Relaxed surfaces of Mg3In4Se9 (C2)

Miller indices refer to the conventional cell with roughly a = 13.1 Å, b = 5.8 Å, c = 12.4 Å, beta = 108.4°. A slab's termination, or an adsorbate's site, needn't be the most stable one. Unless it was free, the lattice is the bulk crystal's, which may come from another functional.

A (001) slab (4 In, 3 Mg and 9 Se atoms), relaxed in r2SCAN+rVV10 with the first 6 atoms held:
16
Lattice="5.8004 0 0 -2.9002 6.5739 0 0 0 24.8644" pbc="T T F"
Mg 2.821 4.098 10.517
Se -1.353 5.901 11.27
In 0.078 1.32 11.872
Se 1.322 3.493 12.519
Se 4.225 0.528 13.713
In 2.906 2.661 14.411
Se 1.384 0.529 7.019
In 0.433 2.439 8.191
Se 1.552 4.681 8.364
Mg -0.172 6.456 9.051
Se 4.241 1.981 9.859
Se -1.526 4.814 14.85
Mg 5.689 0.161 15.857
In 0.322 4.33 16.543
Se 1.528 2.057 16.551
Se 1.293 6.195 17.799

A (11-1) slab (12 In, 9 Mg and 27 Se atoms), relaxed in r2SCAN+rVV10 with the first 18 atoms held:
48
Lattice="7.1852 0 0 1.1157 12.2778 0 0 0 29.0589" pbc="T T F"
Se 7.061 8.387 11.758
Se 4.997 2.989 12.235
In 3.605 5.102 12.825
Se 3.778 10.019 12.794
Se 1.114 4.563 13.267
In 2.377 12.157 13.291
Mg 7.141 6.81 13.746
Se 7.079 11.594 13.83
Mg 4.851 1.578 14.393
Se 4.835 6.319 14.697
Mg 3.726 8.59 14.933
Se 2.489 1.022 15.274
In 1.237 3.289 15.536
Se 1.242 8.105 15.636
In 7.136 10.384 16.128
Se 5.945 2.991 16.256
Se 4.72 9.97 16.824
Se 2.655 4.572 17.301
Se 0.223 1.29 7.008
Se 6.073 8.383 7.543
Se 3.614 2.903 8.16
In 6.203 3.077 8.163
Se 2.317 9.895 8.708
In 4.872 10.187 8.695
Mg 2.491 4.961 9.065
Mg 1.266 12.214 9.125
Se 7.259 4.869 9.582
Mg 6.156 7.152 9.718
Se 6.106 11.793 10.231
In 3.57 1.665 10.52
Se 3.69 6.581 10.573
Se 1.1 1.331 11.108
In 2.268 8.816 11.098
Se 1.453 11.555 17.85
In 1.35 6.723 17.955
Se 5.995 6.287 18.192
In 6.155 1.398 18.346
Se 3.63 1.046 18.764
Mg 4.842 8.474 18.938
Mg 2.468 3.241 19.577
Se 2.468 8.037 19.789
In 5.631 4.626 20.116
Mg 1.194 10.262 20.136
Se 7.248 2.638 20.351
In 4.44 11.603 20.67
Se 6.016 9.647 20.882
Se 3.553 4.569 21.399
Se 2.294 11.771 21.829

A (42-3) slab (20 In, 15 Mg and 45 Se atoms), relaxed in r2SCAN+rVV10 with the first 16 atoms held:
80
Lattice="12.3283 0 0 0.064 17.5339 0 0 0 22.9511" pbc="T T F"
Se 4.645 0.466 11.304
Se 11.537 2.402 11.308
Mg 6.779 1.904 11.371
Se 7.534 8.186 11.449
Mg 1.36 3.821 11.468
Mg 8.242 5.657 11.478
In 2.737 7.745 11.478
In 9.686 9.757 11.489
Se 2.217 10.289 11.463
Se 9.055 12.226 11.471
Se 3.493 13.864 11.475
Se 10.384 15.796 11.475
In 12.387 17.461 11.492
Se 6.08 4.335 11.63
Se 0.593 6.279 11.647
In 5.472 15.544 11.584
Se 4.99 0.374 6.38
Se 11.854 2.318 6.458
Se 8.922 12.12 7.128
Se 7.612 8.343 7.201
Se 2.043 10.082 7.193
Se 3.381 14.154 7.214
Se 10.295 16.129 7.239
Se 6.006 4.336 7.266
Se 0.723 6.409 7.265
Mg 5.304 15.836 7.53
Mg 12.185 0.207 7.639
Mg 6.472 1.808 7.611
In 0.938 3.941 7.658
In 7.899 6.002 7.825
In 3.764 11.668 7.903
In 10.662 13.651 7.898
Mg 6.141 8.744 9.187
Se 10.843 9.249 9.245
Se 3.984 7.315 9.254
Mg 0.739 10.548 9.28
Mg 7.689 12.438 9.285
Se 8.31 1.582 9.355
Se 2.723 3.128 9.39
Se 9.68 5.053 9.41
In 11.679 6.795 9.369
In 2.088 14.641 9.43
Se 6.901 15.01 9.388
Se 1.635 17.186 9.416
In 4.697 4.841 9.493
In 8.979 16.655 9.465
Se 5.526 11.173 9.628
Se 0.051 13.067 9.676
Se 5.453 11.104 13.296
Se 0.05 13.073 13.311
Se 8.133 1.408 13.541
Se 2.857 3.497 13.55
Se 9.743 5.394 13.517
Se 4.158 6.94 13.542
In 0.646 10.579 13.5
Mg 7.542 12.632 13.507
In 3.351 0.9 13.569
In 10.334 2.88 13.599
In 6.103 8.635 13.63
Se 11.026 8.873 13.569
Mg 2.174 14.6 13.636
Mg 8.967 16.428 13.623
Se 6.82 15.053 13.685
Se 1.262 17.005 13.733
In 3.768 11.824 15.072
In 10.64 13.736 15.067
Mg 9.312 9.728 15.202
In 0.992 4.012 15.288
Mg 8.003 5.692 15.283
Mg 2.469 7.605 15.297
In 6.348 2.176 15.376
Se 10.429 16.102 15.642
Se 4.694 0.339 15.667
Se 11.568 2.26 15.723
Se 1.959 10.081 15.734
Se 8.801 12.098 15.744
Se 7.432 8.155 15.784
Se 3.443 14.133 15.768
Se 0.901 6.167 16.495
Se 6.541 4.258 16.638

A (100) slab (8 In, 6 Mg and 18 Se atoms), relaxed in r2SCAN+rVV10:
32
Lattice="5.8004 0 0 0 12.4072 0 0 0 25.0562" pbc="T T F"
Se 4.183 1.97 6.987
Se 4.333 6.12 7.21
Se 4.407 10.394 7.259
Mg 5.515 3.895 7.637
In 5.485 8.329 7.975
In 3.135 1.75 9.24
Se 1.313 12.31 9.196
Mg 2.971 10.354 9.33
Se 1.468 3.942 9.479
In 2.973 6.073 9.459
Se 1.521 8.195 9.729
Se 4.477 10.141 11.449
Se 4.512 6.237 11.485
In 0.093 12.329 11.491
Se 4.251 1.951 11.585
Mg 5.76 4.021 11.633
Mg 2.86 6.227 13.423
Se 1.351 8.297 13.472
Se 1.577 0.107 13.607
Se 1.612 4.011 13.571
In 2.993 10.326 13.565
Se 4.421 2.053 15.327
In 0.073 4.175 15.598
Se 4.369 6.306 15.577
Mg 0.071 12.301 15.727
In 0.234 8.498 15.816
Se 4.214 10.345 15.86
In 2.584 1.919 17.081
Mg 2.615 6.353 17.419
Se 1.433 4.128 17.846
Se 1.507 12.262 17.798
Se 1.283 8.278 18.069

A (20-1) slab (16 In, 12 Mg and 36 Se atoms), relaxed in r2SCAN+rVV10 with the first 22 atoms held:
64
Lattice="11.6007 0 0 2.9002 11.9824 0 0 0 27.1987" pbc="T T F"
In 5.878 7.139 11.51
In 11.678 7.139 11.51
Se 7.354 11.781 11.918
Se 13.154 11.781 11.918
Mg 2.821 4.218 12.26
Mg 8.621 4.218 12.26
Se 4.225 8.775 12.667
Se 10.025 8.775 12.667
Se 1.547 6.134 13.332
Se 7.348 6.134 13.332
Mg 5.782 10.611 13.599
Mg 11.583 10.611 13.599
Se 4.448 3.106 13.866
Se 10.248 3.106 13.866
Se 1.324 0.466 14.531
Se 7.125 0.466 14.531
Mg 5.721 5.022 14.939
Mg 11.522 5.022 14.939
Se 7.354 9.441 15.281
Se 13.154 9.441 15.281
In 2.978 2.101 15.689
In 8.778 2.101 15.689
Se 7.122 4.642 7.231
Se 1.246 4.717 7.249
Se 4.218 1.731 7.963
Mg 11.637 0.334 8.052
Se 9.875 1.973 8.11
Mg 2.608 6.072 8.77
Mg 8.288 6.12 8.766
Se 10.211 10.888 8.774
Se 4.546 10.73 8.899
In 5.878 3.367 8.995
In 11.709 3.598 9.161
Se 7.154 8.249 9.531
Se 12.969 8.189 9.485
In 3.075 0.816 10
In 8.566 0.676 10.086
Se 4.371 5.246 10.395
Se 10.099 5.326 10.407
In 8.803 9.972 10.678
In 2.885 9.876 10.771
Se 1.304 2.397 11.152
Se 7.069 2.475 11.178
Se 4.208 6.846 16.046
Se 9.968 6.757 16.03
In 2.889 11.343 16.427
In 8.801 11.253 16.52
Se 1.404 3.923 16.786
Se 7.263 3.983 16.816
In 11.466 8.56 17.116
In 5.977 8.429 17.198
Se 4.276 1.014 17.668
Se 10.044 1.022 17.713
In 3.028 5.64 18.037
In 8.759 5.869 18.21
Se 4.551 10.5 18.3
Mg 5.49 3.114 18.427
Mg 11.2 3.168 18.433
Se 10.199 10.323 18.426
Se 12.785 7.262 19.086
Mg 2.944 8.905 19.14
Se 7.111 7.517 19.242
Se 4.149 4.503 19.944
Se 10.011 4.608 19.982

A (20-3) slab (24 In, 18 Mg and 54 Se atoms), relaxed in r2SCAN+rVV10 with the first 38 atoms held:
96
Lattice="11.6007 0 0 2.9002 19.5487 0 0 0 26.2834" pbc="T T F"
Se 4.225 15.057 11.111
Se 10.025 15.057 11.111
Se 4.305 1.882 11.171
Se 10.105 1.882 11.171
Se 1.324 8.255 11.232
Se 7.125 8.255 11.232
In 2.906 12.932 11.83
In 8.706 12.932 11.83
Mg 5.721 19.378 11.868
Mg 11.522 19.378 11.868
Se 7.348 17.483 12.347
Se 13.148 17.483 12.347
Se 1.322 4.65 12.439
Se 7.122 4.65 12.439
Se 4.453 11.013 12.644
Se 10.254 11.013 12.644
Mg 2.882 9.025 13.142
Mg 8.683 9.025 13.142
In 5.878 15.528 13.059
In 11.678 15.528 13.059
In 5.878 2.523 13.225
In 11.678 2.523 13.225
Se 4.453 7.038 13.639
Se 10.254 7.038 13.639
Se 7.122 13.4 13.844
Se 12.922 13.4 13.844
Se 1.547 0.567 13.937
Se 7.348 0.567 13.937
Mg 2.821 18.221 14.415
Mg 8.621 18.221 14.415
In 2.906 5.118 14.453
In 8.706 5.118 14.453
Se 7.125 9.796 15.052
Se 12.925 9.796 15.052
Se 4.305 16.169 15.112
Se 10.105 16.169 15.112
Se 4.225 2.993 15.172
Se 10.025 2.993 15.172
Se 10.12 0.636 7.125
Se 1.294 7.335 7.11
Se 4.158 0.651 7.187
Se 6.966 15.899 7.728
Se 12.861 15.913 7.76
Mg 11.662 5.542 8.181
Se 4.509 9.717 8.284
In 6.108 18.137 8.264
In 12.039 18.174 8.272
Se 7.311 3.074 8.42
Se 10.259 10.158 8.413
Se 1.37 3.393 8.451
Mg 6.397 5.345 8.91
Se 9.151 5.886 8.923
In 11.686 1.268 9.013
In 2.84 7.892 9.001
In 5.805 1.122 9.051
Mg 5.975 14.409 9.396
Mg 11.82 14.447 9.417
In 9.022 8.373 9.552
Se 7.312 12.282 9.735
Se 13.242 12.339 9.659
Se 10.043 18.58 9.908
Se 4.176 18.662 9.935
Se 4.325 5.97 10.066
Mg 2.86 3.948 10.436
In 5.64 10.349 10.43
Mg 8.61 3.801 10.498
In 11.709 10.417 10.524
In 11.71 7.634 15.76
Mg 2.859 14.103 15.848
Mg 8.611 14.248 15.785
In 5.64 7.7 15.853
Se 4.324 12.081 16.217
Se 12.876 18.935 16.349
Se 7.143 19.021 16.375
Se 7.311 5.767 16.547
Se 1.642 5.711 16.626
In 9.021 9.676 16.732
Mg 6.003 3.619 16.872
Mg 11.792 3.626 16.882
In 5.807 16.929 17.231
In 2.841 10.158 17.283
In 11.682 16.782 17.272
Se 9.152 12.163 17.36
Mg 6.397 12.705 17.371
Se 12.969 14.657 17.832
Se 10.26 7.892 17.871
Se 7.312 14.976 17.863
Se 4.51 8.334 17.999
In 9.145 19.432 18.004
In 3.201 19.455 18.028
Mg 11.661 12.506 18.103
Se 7.085 2.142 18.496
Se 1.137 2.148 18.584
Se 4.161 17.394 19.097
Se 12.896 10.714 19.174
Se 10.118 17.42 19.157
